Relaxed structures: Pb3Mo on amorphous SiO2

The learned potential PET-MAD made the oxide and the electrode by melting and quenching. DFT then relaxed the atoms toward forces of 0.1 eV/Å.

A periodic stack of oxide and electrode (Mo12O68Pb34Si34), relaxed in r2SCAN:
148
Lattice="10.5 0 0 0 10.5 0 0 0 26.5067" pbc="T T T"
Si 5.615 1.714 0.109
Si 2.468 7.948 0.188
O 1.994 6.397 0.313
O 6.748 8.315 0.255
O 4.183 2.368 0.419
Si 5.283 9.066 0.407
O 9.229 9.462 0.416
O 8.524 3.833 0.632
Si 2.997 3.203 1.124
Si 8.13 8.525 1.12
O 6.676 2.036 1.278
O 2.067 8.907 1.439
O 8.926 7.182 1.64
Si 8.033 2.746 1.804
O 1.983 2.255 1.946
O 4.928 9.203 1.971
O 9.126 1.582 2.169
O 3.643 4.277 2.166
O 7.597 9.246 2.457
O 0.23 10.002 2.948
Si 6.09 9.371 3.043
Si 1.809 9.501 2.951
O 7.649 3.422 3.244
Si 9.22 6.81 3.189
Si 9.804 0.776 3.437
O 2.586 0.344 3.503
Si 1.958 1.867 3.519
O 6.073 0.323 3.723
O 10.4 5.722 3.658
Si 3.764 4.267 3.793
O 7.836 6.347 3.903
O 2.401 8.297 3.887
O 0.429 1.788 4.077
O 5.83 8.167 4.055
O 5.25 3.851 4.248
O 9.88 7.928 4.242
O 2.773 3.048 4.305
O 3.443 5.776 4.329
O 8.642 0.384 4.541
Si 6.763 3.439 4.621
Si 7.061 0.487 5.008
Si 2.955 7.204 4.961
Si 0.063 6.649 5.064
O 6.821 2.025 5.45
Si 7.814 6.059 5.519
O 7.337 4.528 5.678
O 1.527 6.808 5.727
Si 5.778 8.254 5.659
O 4.165 7.869 5.895
O 6.497 9.746 5.987
O 9.36 6.197 6.095
O 6.761 7.085 6.233
Pb 0.047 9.7 7.565
Pb 1.093 2.203 7.701
Pb 3.907 0.987 8.181
Pb 3.706 4.557 8.182
Pb 0.227 4.893 8.897
Pb 6.43 2.629 9.081
Pb 8.534 8.097 9.416
Pb 1.421 7.746 9.498
Pb 9.23 1.116 9.837
Pb 5.934 9.864 9.811
Pb 4.616 7.03 10.071
Mo 2.731 3.002 10.376
Pb 7.634 5.275 10.489
Pb 1.821 0.2 10.586
Mo 4.651 4.295 11.113
Mo 4.48 1.575 11.328
Mo 2.281 5.589 11.277
Pb 0.253 3.329 11.684
Mo 10.142 6.355 11.734
Pb 9.12 9.373 12.206
Pb 6.982 2.493 12.36
Pb 4.203 9.431 12.605
Mo 1.361 8.076 12.723
Mo 3.479 6.593 13.045
Pb 3.167 3.188 13.334
Mo 9.03 4.355 13.616
Pb 6.334 5.664 13.621
Mo 1.252 5.419 13.916
Mo 9.29 6.867 13.923
Pb 1.152 0.093 14.074
Pb 6.751 8.778 14.157
Mo 0.583 3.053 14.638
Pb 8.769 1.513 14.905
Pb 5.423 1.403 14.997
Mo 1.016 7.657 15.116
Pb 3.487 6.324 16.074
Pb 6.939 3.941 16.271
Pb 2.987 3.32 16.512
Pb 9.969 5.098 16.47
Pb 9.236 8.611 16.686
Pb 6.519 7.009 16.828
Pb 1.961 9.843 17.005
Pb 5.032 9.678 17.071
Pb 0.301 2.003 17.476
Pb 7.737 0.793 17.68
Pb 1.282 7.014 18.215
O 3.559 10.163 20.333
O 3.564 2.516 20.502
O 4.863 5.009 20.523
O 8.073 0.882 20.675
O 5.223 7.766 20.67
O 10.162 9.566 20.816
Si 3.173 1.07 21.133
O 6.03 2.723 21.097
Si 4.737 9.286 21.086
Si 4.622 3.544 21.223
O 5.839 10.497 21.163
O 1.566 1.01 21.286
Si 6.724 1.333 21.488
Si 5.139 6.319 21.483
Si 8.83 10.223 21.532
Si 0.604 10.389 21.91
O 7.763 9.176 22.179
O 6.444 5.869 22.421
O 3.861 6.385 22.498
O 9.775 0.519 22.641
O 3.926 1.063 22.605
O 4.169 9.014 22.586
O 4.078 3.844 22.746
O 7.281 1.563 23.004
O 1.395 9.476 22.973
Si 3.793 5.207 23.622
Si 4.32 10.29 23.564
Si 7.152 9.072 23.703
O 5.902 10.126 23.998
Si 6.508 6.071 24.08
O 6.494 7.68 24.108
O 2.372 5.277 24.401
Si 7.629 2.067 24.499
O 8.629 3.339 24.49
O 8.533 9.214 24.521
O 5.091 5.439 24.613
Si 1.644 9.727 24.555
O 3.154 10.353 24.706
O 7.744 5.588 25.055
O 0.386 0.057 25.169
O 6.203 2.346 25.234
O 1.654 8.344 25.353
O 8.422 1.044 25.476
Si 9.328 10.222 25.499
Si 8.845 4.479 25.633
O 10.389 5.07 25.615
Si 1.528 5.188 25.81
O 4.065 8.165 26.339
O 5.424 0.111 26.453
O 2.071 3.845 26.495

A periodic stack of oxide and electrode (Mo12O68Pb34Si34), relaxed in r2SCAN:
148
Lattice="10.5 0 0 0 10.5 0 0 0 27.4285" pbc="T T T"
O 1.406 6.345 0.027
O 3.609 0.439 0.179
O 2.632 4.027 0.69
O 5.247 8.989 0.94
O 9.994 7.981 1.134
Si 6.645 8.205 1.084
Si 0.485 6.714 1.319
O 7.788 9.28 1.449
Si 4.206 10.126 1.413
O 10.163 5.328 1.544
O 10.023 0.02 2.012
O 1.652 1.767 1.984
O 2.946 9.313 2.035
Si 2.396 3.234 2.108
Si 9.262 9.093 2.081
O 6.485 7.052 2.248
O 4.938 0.732 2.349
O 9.854 2.736 2.463
O 1.397 7.184 2.59
Si 0.21 1.343 2.658
Si 10.332 4.267 2.764
O 3.774 2.987 2.91
O 3.925 6.986 2.944
O 1.435 4.151 3.045
Si 2.688 8.046 3.009
Si 5.411 7.376 3.415
Si 4.515 1.702 3.565
O 9.051 8.516 3.592
O 5.518 9.015 3.718
O 9.589 5.027 3.947
O 0.452 0.884 4.213
O 5.758 2.32 4.421
O 2.581 8.719 4.481
O 3.587 0.819 4.557
O 8.489 2.334 4.662
O 7.226 4.598 5.037
O 5.678 7.055 5.011
Si 7.03 2.962 5.134
Si 8.798 8.408 5.196
Si 8.747 5.212 5.296
Si 5.791 8.694 5.319
Si 3.157 9.972 5.356
O 8.811 6.816 5.638
Si 0.333 0.255 5.71
O 7.338 9.02 5.691
O 9.935 9.392 5.828
O 4.545 9.417 6.107
Si 9.02 2.561 6.231
O 1.853 10.426 6.24
O 9.475 4.149 6.353
O 10.109 1.434 6.618
O 7.41 2.543 6.719
Pb 6.547 0.358 8.758
Pb 1.471 4.294 8.856
Pb 4.901 4.804 8.92
Pb 3.351 1.511 9.195
Pb 10.332 7.32 9.338
Pb 8.361 4.704 9.509
Pb 6.475 7.574 9.484
Pb 9.902 2.077 10.231
Pb 2.952 6.969 10.484
Pb 1.393 9.865 10.544
Pb 6.325 2.586 10.858
Pb 8.52 9.605 11.094
Pb 4.794 9.849 11.06
Mo 0.225 5.174 11.44
Pb 3.022 3.502 11.493
Mo 6.084 5.462 11.656
Mo 8.457 6.732 11.714
Mo 0.337 7.789 12.489
Mo 6.198 7.785 12.622
Mo 8.236 4.18 12.663
Mo 1.913 5.791 13.103
Pb 0.28 2.756 13.223
Mo 5.069 4.01 13.496
Pb 3.1 8.769 13.517
Mo 9.896 5.684 13.995
Mo 8.66 7.963 14.072
Mo 7.149 5.878 14.22
Mo 4.551 6.267 14.162
Pb 0.204 10.254 14.164
Pb 3.876 1.259 14.515
Pb 7.159 2.133 14.635
Pb 6.23 9.23 15.192
Pb 2.536 4.164 15.372
Pb 1.067 7.37 15.562
Pb 9.56 3.572 16.059
Pb 5.828 4.561 16.497
Pb 8.473 6.65 16.754
Pb 4.107 7.523 16.805
Pb 8.989 10.386 16.797
Pb 1.736 1.076 16.87
Pb 5.256 1.048 17.352
Pb 3.411 3.702 18.232
Pb 0.312 8.101 18.386
Pb 6.498 8.77 18.397
Pb 3.226 9.632 18.951
Pb 2.82 6.564 19.521
O 0.174 3.32 20.167
O 2.415 2.249 21.106
O 6.022 5.81 21.166
O 0.281 0.713 21.342
O 4.91 1.074 21.256
Si 0.81 2.25 21.279
O 8.508 4.426 21.279
Si 10.115 4.279 21.407
O 0.015 8.448 21.433
Si 3.868 2.262 21.782
O 4.537 3.711 21.756
O 0.19 5.776 21.76
Si 7.483 5.532 21.888
O 8.352 6.891 22.024
Si 9.953 7.142 22.252
Si 0.187 9.873 22.252
Si 5.249 5.001 22.405
O 0.246 3.215 22.502
Si 4.878 0.407 22.766
O 4.167 9.459 22.895
O 6.709 4.831 23.183
O 1.526 9.735 23.157
O 9.322 9.892 23.161
O 3.814 1.59 23.283
O 4.161 5.675 23.364
O 6.261 0.485 23.594
O 10.113 7.54 23.845
Si 2.877 9.219 23.882
O 2.785 7.659 24.299
Si 9.179 8.79 24.379
O 7.733 8.099 24.612
O 10.425 1.718 24.691
Si 3.835 6.494 24.726
Si 6.364 0.608 25.225
O 5.225 7.197 25.194
O 3.165 10.069 25.214
O 7.84 1.174 25.623
Si 9.446 0.866 25.736
O 5.069 1.455 25.73
Si 6.494 8.074 25.662
O 9.603 9.723 25.659
O 3.192 5.479 25.831
O 6.121 9.636 25.845
O 2.368 1.943 25.923
Si 0.814 2.378 25.941
Si 3.566 0.875 26.076
O 0.921 3.996 26.148
Si 2.047 4.952 26.884
O 10.274 1.575 26.998
O 6.972 7.496 27.097

A periodic stack of oxide and electrode (Mo12O68Pb34Si34), relaxed in r2SCAN:
148
Lattice="10.5 0 0 0 10.5 0 0 0 27.6924" pbc="T T T"
Si 2.452 5.921 0.129
Si 1.137 10.115 0.502
O 0.082 2.622 0.613
O 0.896 6.057 0.616
Si 10.354 7.312 0.608
O 0.653 8.661 0.971
O 5.985 9.104 1.075
O 3.329 5.117 1.258
Si 3.489 3.486 1.397
O 9.133 7.209 1.657
O 1.207 0.581 1.796
Si 0.785 2.14 2.011
O 4.768 2.892 2.191
O 2.151 2.99 2.173
O 6.642 0.911 2.42
Si 6.343 9.785 2.477
Si 8.77 7.744 3.136
O 7.643 8.953 3.091
Si 5.826 2.136 3.162
O 4.883 9.681 3.217
O 10.254 2.318 3.256
O 6.699 3.32 3.84
O 8.222 6.449 3.936
O 10.218 8.077 3.863
Si 4.155 0.088 4.349
O 2.657 0.79 4.348
O 5.129 1.387 4.439
O 9.965 4.442 4.736
Si 9.939 2.804 4.792
O 4.059 5.361 5.141
Si 8.929 5.638 5.153
O 1.704 6.448 5.216
Si 0.479 7.543 5.216
Si 7.091 3.496 5.418
O 8.443 2.488 5.458
O 4.012 9.511 5.542
O 0.636 2.098 5.659
Si 2.157 1.51 5.761
O 1.152 8.874 5.839
O 7.684 4.932 5.893
O 3.16 2.762 6.033
O 9.775 6.746 6.009
Si 4.127 4.059 6.196
Si 3.036 6.238 6.165
O 5.671 3.465 6.276
Si 2.653 9.22 6.403
O 2.324 0.298 6.888
O 3.155 7.704 6.928
O 3.31 5.035 7.305
Pb 8.72 8.704 8.402
Pb 6.932 1.002 8.736
Pb 0.202 5.567 9.323
Pb 7.541 4.935 9.446
Pb 5.895 8.257 9.523
Pb 9.85 2.315 9.734
Pb 0.677 9.356 10.198
Pb 3.567 10.482 10.161
Pb 3.039 7.009 10.531
Mo 8.884 7.219 11.104
Pb 7.877 10.155 11.232
Pb 6.599 2.688 11.484
Pb 2.027 4.07 11.518
Mo 9.229 4.452 11.881
Mo 0.511 6.638 12.221
Pb 6.517 5.962 12.374
Pb 4.916 8.875 12.711
Pb 10.146 1.637 12.918
Mo 2.044 9.047 12.851
Mo 9.943 8.981 12.882
Pb 3.13 1.364 13.013
Mo 2.746 6.688 13.558
Mo 7.59 8.487 13.57
Mo 8.072 3.691 13.782
Pb 4.706 4.086 14.011
Mo 8.953 6.397 14.033
Pb 0.563 4.412 14.485
Pb 7.106 0.829 14.589
Mo 0.961 10.391 14.777
Mo 0.773 7.561 14.896
Mo 9.255 9.108 15.42
Pb 3.492 9.031 15.562
Pb 6.807 7.201 16.137
Pb 2.303 1.932 16.277
Pb 2.893 5.928 16.483
Pb 8.176 4.275 16.737
Pb 9.428 1.304 16.754
Pb 5.197 3.537 17.083
Pb 9.854 6.801 17.401
Pb 5.511 0.475 17.453
Pb 1.144 9.455 17.659
Pb 0.848 3.953 18.133
Pb 8.086 9.282 18.233
Pb 4.724 8.021 18.374
Pb 3.228 1.755 19.218
Pb 3.661 5.022 19.363
O 7.517 1.997 20.422
O 10.007 0.418 20.984
O 9.883 3.076 20.974
Si 9.009 1.71 21.159
O 0.043 8.131 21.317
O 0.622 5.418 21.654
O 5.66 0.643 21.799
Si 6.739 1.863 21.891
Si 10.26 9.614 21.975
Si 10.355 4.054 22.168
Si 0.611 6.933 22.291
O 8.217 1.606 22.607
O 8.832 9.484 22.694
O 2.087 7.44 22.776
O 6.005 2.979 22.853
O 3.748 9.522 22.927
O 1.057 9.836 22.975
O 9.087 4.565 23.072
O 0.743 3.119 23.172
Si 5.055 10.439 23.154
Si 2.334 8.907 23.461
O 10.165 6.853 23.616
O 6.332 9.617 23.719
Si 7.936 9.623 24.008
O 4.648 1.157 24.159
Si 9.528 5.528 24.316
Si 5.452 2.57 24.351
Si 0.718 3.256 24.796
O 8.252 8.321 24.846
O 8.374 0.378 24.919
O 4.543 3.693 25.069
O 0.246 4.784 25.097
O 2.412 8.74 25.079
O 2.159 2.83 25.349
O 8.311 5.84 25.33
O 6.649 2.294 25.393
O 10.191 2.327 25.601
Si 8.272 7.302 26.049
Si 7.474 1.085 26.054
Si 3.308 3.64 26.12
O 2.715 5.104 26.444
O 4.705 8.807 26.362
Si 3.119 8.726 26.546
O 6.594 10.404 26.674
O 9.664 7.437 26.852
O 6.978 7.641 26.94
Si 9.959 1.75 27.086
O 0.067 0.252 27.163
Si 6.077 8.977 27.178
O 8.36 1.692 27.255
O 2.557 9.969 27.427
O 2.899 7.414 27.457
O 3.633 2.932 27.551

A periodic stack of oxide and electrode (Mo12O68Pb34Si34), relaxed in r2SCAN:
148
Lattice="10.5 0 0 0 10.5 0 0 0 26.9056" pbc="T T T"
O 6.138 4.843 0.221
Si 7.412 3.844 0.255
Si 4.596 5.262 0.504
O 2.747 1.865 0.721
O 0.197 2.655 0.662
O 8.787 4.58 0.689
O 8.814 9.455 1.075
O 7.208 2.638 1.323
O 0.79 5.174 1.255
O 4.432 6.648 1.336
Si 3.433 7.919 1.329
Si 10.148 4.022 1.353
O 3.963 4.107 1.435
Si 3.588 2.611 1.874
O 1.997 7.463 1.917
O 9.841 7.221 1.998
O 4.93 1.742 2.099
Si 0.767 6.48 2.223
O 4.059 9.099 2.235
Si 9.199 8.638 2.417
Si 6.41 2.131 2.637
O 9.866 3.804 2.944
O 2.61 2.731 3.156
O 7.813 8.544 3.246
O 7.255 0.957 3.421
O 10.327 9.305 3.368
O 7.073 6.021 3.684
O 6.184 3.298 3.757
O 0.773 5.909 3.753
Si 4.324 9.267 3.802
O 0.483 1.216 3.884
O 4.747 0.271 4.245
Si 10.436 4.603 4.249
Si 6.91 7.592 4.164
Si 1.631 2.272 4.341
O 5.419 8.174 4.271
O 2.913 9.136 4.596
Si 10.472 10.345 4.589
Si 7.68 0.794 5.012
O 0.932 3.574 5.014
O 9.193 5.057 5.182
Si 7.694 5.652 5.183
O 9.027 0.004 5.253
O 2.512 1.413 5.384
Si 6.411 3.167 5.364
O 7.78 2.312 5.582
O 7.561 7.227 5.652
Si 2.534 10.3 5.684
Si 5.056 0.653 5.815
O 0.952 9.946 5.848
O 6.56 0.047 5.948
O 5.186 2.277 5.991
O 6.678 4.641 5.956
O 3.879 10.367 6.664
Pb 4.58 5.138 8.651
Pb 2.302 2.913 8.765
Pb 9.851 1.468 9.086
Pb 7.606 6.51 9.067
Pb 4.803 0.748 9.507
Pb 7.83 9.722 9.549
Pb 6.968 3.302 9.765
Pb 10.366 4.608 9.851
Pb 4.969 8.117 9.925
Pb 1.794 0.114 10.517
Pb 10.284 7.885 10.637
Pb 2.622 6.076 11.032
Pb 3.938 3.164 11.4
Mo 5.854 5.621 11.476
Mo 8.335 5.37 11.84
Pb 9.113 2.161 12.025
Mo 7.539 7.739 12.017
Pb 6.43 0.167 12.23
Mo 6.495 3.305 12.915
Pb 0.754 4.175 13.193
Pb 4.66 8.16 13.224
Pb 9.522 9.819 13.507
Mo 4.182 4.984 13.636
Pb 2.152 10.032 13.64
Mo 6.488 6.012 13.912
Mo 9.144 6.947 13.967
Mo 8.487 4.038 14.375
Pb 1.868 6.882 14.434
Pb 2.991 2.405 14.664
Mo 7.339 8.489 14.915
Pb 6.768 1.075 15.135
Mo 5.756 3.733 15.246
Mo 10.126 5.483 15.776
Mo 7.65 6.025 16.122
Pb 10.328 2.487 16.343
Pb 4.673 6.005 16.563
Pb 4.944 9.328 16.677
Pb 9.633 8.317 16.823
Pb 1.9 0.089 16.855
Pb 4.402 2.023 17.513
Pb 2.071 4.224 17.455
Pb 7.503 3.418 17.598
Pb 2.028 7.4 17.64
Pb 7.984 0.114 17.834
Pb 6.862 7.668 18.462
Pb 9.451 5.626 18.63
O 4.794 3.909 20.01
O 2.469 2.108 20.917
O 7.312 3.108 21.047
O 10.168 3.071 21.022
Si 3.551 3.389 21.01
O 2.234 4.407 21.171
Si 5.892 3.902 21.283
O 8.821 0.89 21.418
O 10.239 8.974 21.445
Si 1.244 3.101 21.5
Si 8.726 2.507 21.638
O 6.232 5.408 21.794
O 8.453 6.821 21.84
O 4.694 3.23 22.228
Si 9.584 10.26 22.28
Si 9.451 7.925 22.454
Si 7.242 6.222 22.76
O 1.146 2.882 23.101
O 8.644 9.217 23.148
O 8.61 2.764 23.227
O 0.119 0.455 23.313
O 6.641 7.506 23.53
O 10.353 7.161 23.562
O 2.091 5.115 23.871
O 7.806 5.207 23.875
Si 1.125 3.907 24.33
Si 8.554 3.879 24.394
O 3.268 7.37 24.377
O 4.964 9.384 24.568
O 10.092 4.263 24.729
Si 6.291 8.406 24.824
Si 0.388 0.032 24.86
O 1.049 9.062 24.876
Si 2.633 6.05 25.054
Si 0.303 7.634 25.057
Si 4.095 8.285 25.414
O 9.512 0.028 25.701
O 1.348 0.999 25.672
O 7.727 3.296 25.656
O 1.839 3.437 25.691
O 7.333 9.217 25.708
O 1.27 6.577 25.788
O 5.453 7.437 25.847
O 9.514 7.867 25.996
O 3.69 5.381 26.066
Si 8.781 9.265 26.379
Si 1.504 2.226 26.69
O 3.256 8.58 26.757

A periodic stack of oxide and electrode (Mo12O68Pb34Si34), relaxed in r2SCAN:
148
Lattice="10.5 0 0 0 10.5 0 0 0 27.4213" pbc="T T T"
O 4.876 5.013 0.032
Si 10.404 6.672 0.225
O 0.543 2.392 0.428
Si 10.1 3.729 0.612
O 3.803 8.616 0.658
O 6.536 10.191 0.719
O 0.121 5.22 0.928
O 0.077 10.328 0.939
O 9.947 7.772 1.333
Si 4.798 5.705 1.478
O 6.046 6.809 1.635
O 3.309 6.311 1.705
O 9.037 3.461 1.821
Si 3.144 7.925 1.953
Si 0.172 9.08 1.978
Si 6.673 0.164 2.229
O 1.687 8.562 2.233
O 5.534 1.362 2.303
O 8.163 0.738 2.532
O 5.379 4.877 2.801
Si 6.519 6.079 3.047
O 8.046 5.566 3.114
Si 8.832 4.159 3.273
O 4.018 8.195 3.258
O 6.408 9.453 3.292
O 9.988 9.607 3.372
Si 9.249 0.527 3.734
Si 4.747 1.59 3.671
O 10.444 1.65 3.918
O 3.389 2.418 3.992
O 10.289 4.265 4.023
Si 5.352 8.477 4.099
O 4.349 0.108 4.199
O 7.941 3.233 4.254
O 6.206 7.081 4.274
O 5.814 2.127 4.753
Si 0.143 2.95 4.928
O 8.36 0.739 5.109
Si 2.94 2.261 5.584
Si 8.139 2.308 5.594
O 4.794 8.762 5.649
O 1.565 3.054 5.664
Si 4.213 10.278 5.806
O 2.822 0.665 6.051
O 9.582 2.799 6.154
Si 5.561 2.1 6.36
O 4.139 2.892 6.539
O 5.297 0.548 6.764
O 7.051 2.556 6.803
Pb 8.521 7.031 7.142
Pb 1.541 7.001 7.307
Pb 10.451 9.726 7.754
Pb 6.183 5.488 8.844
Pb 3.74 8.342 8.987
Pb 3.067 4.967 9.53
Pb 10.056 5.981 9.516
Pb 0.445 2.755 9.569
Pb 7.116 8.553 9.589
Pb 7.282 1.23 10.147
Pb 2.51 0.329 10.26
Pb 9.865 9.879 10.661
Pb 7.794 4.158 11.084
Pb 4.629 2.719 11.456
Pb 5.06 6.952 11.539
Pb 1.729 7.495 11.713
Mo 0.29 4.657 11.926
Mo 9.683 2.059 12.269
Pb 8.656 7.114 12.328
Mo 1.88 2.175 12.364
Mo 2.69 4.736 12.541
Pb 7.665 10.224 12.998
Mo 0.689 0.069 13.059
Pb 3.894 10.423 13.317
Mo 8.681 4.321 13.863
Mo 0.265 5.74 14.189
Pb 5.784 5.559 14.326
Pb 6.389 2.379 14.41
Mo 3.616 2.93 14.534
Mo 0.883 3.329 14.5
Mo 9.216 1.937 14.61
Mo 2.892 5.284 14.945
Pb 1.914 8.292 14.947
Mo 1.742 1.018 15.107
Pb 9.621 9.652 15.846
Pb 6.063 9.085 15.959
Pb 8.278 6.827 16.117
Pb 4.247 0.973 16.82
Pb 9.136 4.05 16.802
Pb 4.24 6.913 17.11
Pb 5.612 4.042 17.203
Pb 0.947 6.283 17.192
Pb 7.461 1.189 17.314
Pb 2.437 3.492 17.379
Pb 0.116 1.457 17.694
Pb 2.069 9.541 17.774
O 7.965 4.875 20.211
O 10.412 3.475 20.608
O 10.36 6.205 20.557
Si 9.513 4.817 20.831
O 1.097 1.043 21.554
O 1.12 8.674 21.592
Si 7.382 5.205 21.748
Si 0.197 2.411 21.833
Si 0.553 7.106 21.773
O 7.271 6.816 21.904
O 8.235 9.252 21.914
O 9.207 1.676 22.026
O 6.048 4.48 22.3
O 1.699 6.056 22.286
O 8.854 4.756 22.377
Si 1.002 10.124 22.41
Si 8.697 0.197 22.578
Si 8.285 7.806 22.703
O 9.824 7.307 22.787
O 0.987 3.438 22.923
O 3.501 4.233 23.168
O 7.307 0.513 23.318
Si 1.949 4.762 23.272
O 10.091 10.184 23.254
Si 5.071 3.958 23.516
O 2.065 10.299 23.619
O 5.422 2.374 23.772
O 7.838 7.688 24.252
Si 6.706 1.57 24.357
O 7.924 2.606 24.692
O 1.705 5.511 24.734
O 5.432 4.725 24.883
O 1.17 8.285 24.913
Si 1.631 9.858 25.127
Si 1.9 6.937 25.513
O 6.442 0.742 25.728
O 3.476 7.304 25.688
Si 8.007 7.396 25.833
O 0.595 0.381 25.88
O 2.969 9.886 26.022
O 5.43 8.927 26.065
Si 8.239 2.828 26.261
O 6.92 6.28 26.299
Si 6.067 4.905 26.354
O 9.405 6.774 26.378
O 7.926 8.911 26.435
Si 3.918 8.661 26.477
O 9.411 3.888 26.564
Si 6.628 9.867 26.584
O 6.893 3.567 26.821
O 8.846 1.421 26.902
O 1.379 6.923 27.045
Si 10.412 0.984 27.241

A periodic stack of oxide and electrode (Mo12O68Pb34Si34), relaxed in r2SCAN:
148
Lattice="10.5 0 0 0 10.5 0 0 0 25.4853" pbc="T T T"
Si 6.59 4.761 0.181
Si 3.839 5.89 0.316
O 8.982 2.529 0.365
O 2.973 4.557 0.702
O 5.351 5.586 0.747
Si 4.043 0.189 0.793
Si 0.342 7.061 0.816
O 5.387 9.743 0.776
O 0.609 5.467 0.909
O 9.225 7.234 0.88
O 7.978 9.904 0.866
O 3.403 7.202 1.123
O 2.759 9.774 1.131
O 0.919 2.791 1.18
O 7.773 4.936 1.283
Si 1.558 4.281 1.438
Si 9.927 2.289 1.657
O 4.142 1.354 1.929
Si 8.391 6.289 1.901
Si 2.671 8.38 1.93
O 1.109 7.908 1.991
O 9.79 0.73 2.19
Si 8.299 0.023 2.322
O 7.343 1.298 2.561
O 7.193 7.125 2.588
O 9.44 3.279 2.84
O 9.525 6.003 3.011
O 1.655 4.353 3.055
O 5.657 3.176 3.257
O 3.449 8.714 3.334
Si 4.455 2.016 3.391
O 7.954 9.445 3.511
O 3.438 6.221 3.786
Si 6.75 2.068 3.851
Si 7.297 7.994 3.949
O 3.08 2.439 4.133
O 5.476 1.115 4.364
Si 1.871 3.487 4.409
Si 4.122 7.635 4.359
Si 9.434 3.293 4.459
O 5.734 7.934 4.523
Si 9.649 6.237 4.594
O 8.021 2.491 4.802
O 0.458 2.751 4.827
O 0.704 6.659 4.928
O 8.431 7.3 4.945
Si 2.296 6.205 5.025
O 9.321 4.748 5.183
O 2.248 4.64 5.516
O 3.179 7.442 5.74
Pb 2.291 0.992 7.391
Pb 6.259 3.532 7.685
Pb 6.61 0.138 8.116
Pb 9.507 1.541 8.053
Pb 3.912 5.65 8.718
Pb 1.343 3.751 8.767
Pb 6.731 7.05 8.832
Pb 4.104 8.999 8.919
Pb 8.787 4.795 9.258
Pb 4.267 1.952 9.507
Pb 0.946 6.845 9.891
Pb 1.154 10.057 9.897
Mo 7.432 2.123 10.23
Pb 8.646 9.272 10.216
Mo 5.898 4.278 10.666
Pb 10.451 2.351 11.198
Mo 6.067 10.487 11.235
Pb 2.985 3.989 11.739
Pb 4.327 7.123 11.65
Mo 8.023 3.755 12.093
Pb 7.431 6.599 12.111
Mo 5.434 2.204 12.219
Pb 3.353 10.385 12.258
Mo 8.062 1.042 12.598
Pb 0.062 5.603 12.649
Mo 7.808 9.176 13.123
Pb 0.26 10.294 13.344
Mo 5.728 4.589 13.372
Mo 5.902 10.462 13.956
Mo 9.433 2.678 14.176
Mo 6.912 2.555 14.497
Mo 8.43 4.931 14.508
Pb 3.461 6.118 14.672
Pb 3.812 2.49 14.758
Pb 10.032 7.737 15.016
Pb 3.571 9.513 15.468
Pb 6.411 7.968 15.632
Pb 8.5 0.087 15.761
Pb 0.571 4.423 15.924
Pb 1.153 1.253 16.131
Pb 6.048 4.8 16.349
Pb 5.707 1.142 16.942
Pb 1.994 7.386 17.008
Pb 8.519 2.992 17.134
Pb 8.717 6.3 17.331
Pb 3.218 4.334 17.532
O 7.52 9.757 19.595
O 9.413 1.117 19.861
O 1.793 1.446 20.013
O 6.648 6.93 20.043
O 6.975 1.938 20.331
O 4.414 2.176 20.282
Si 7.95 0.642 20.433
O 1.391 5.331 20.544
Si 7.056 8.443 20.487
Si 0.273 1.509 20.652
O 5.849 4.391 20.726
Si 3.055 1.746 21.04
Si 5.751 2.778 20.995
O 0.093 3.035 21.248
Si 6.482 5.796 21.268
Si 1.313 4.05 21.618
O 6.014 9.15 21.573
O 8.209 8.255 21.669
O 0.371 0.367 21.772
O 2.593 3.087 21.845
Si 1.628 6.368 21.822
O 3.126 6.935 21.775
O 7.927 5.36 21.894
O 7.96 0.279 22.049
O 3.39 0.534 22.065
O 0.679 7.623 22.178
O 5.573 6.571 22.38
O 5.583 2.52 22.61
Si 7.351 9.344 22.567
O 1.348 5.115 22.876
Si 4.186 7.198 22.969
Si 0.302 0.168 23.349
O 7.962 2.558 23.422
Si 8.501 5.437 23.416
O 4.018 8.776 23.423
Si 3.29 10.243 23.479
Si 10.379 7.878 23.573
O 9.181 6.847 23.663
O 9.812 9.413 23.669
O 1.723 10.111 23.84
O 9.588 4.302 23.898
O 10.416 1.615 23.96
Si 6.465 2.323 23.955
O 7.019 8.986 24.1
O 3.793 6.26 24.23
Si 9.305 2.749 24.278
O 7.177 5.416 24.326
O 6.492 0.865 24.596
O 3.855 0.655 24.723
O 0.838 7.609 24.86
O 6.093 3.289 25.208
Si 6.715 9.979 25.357
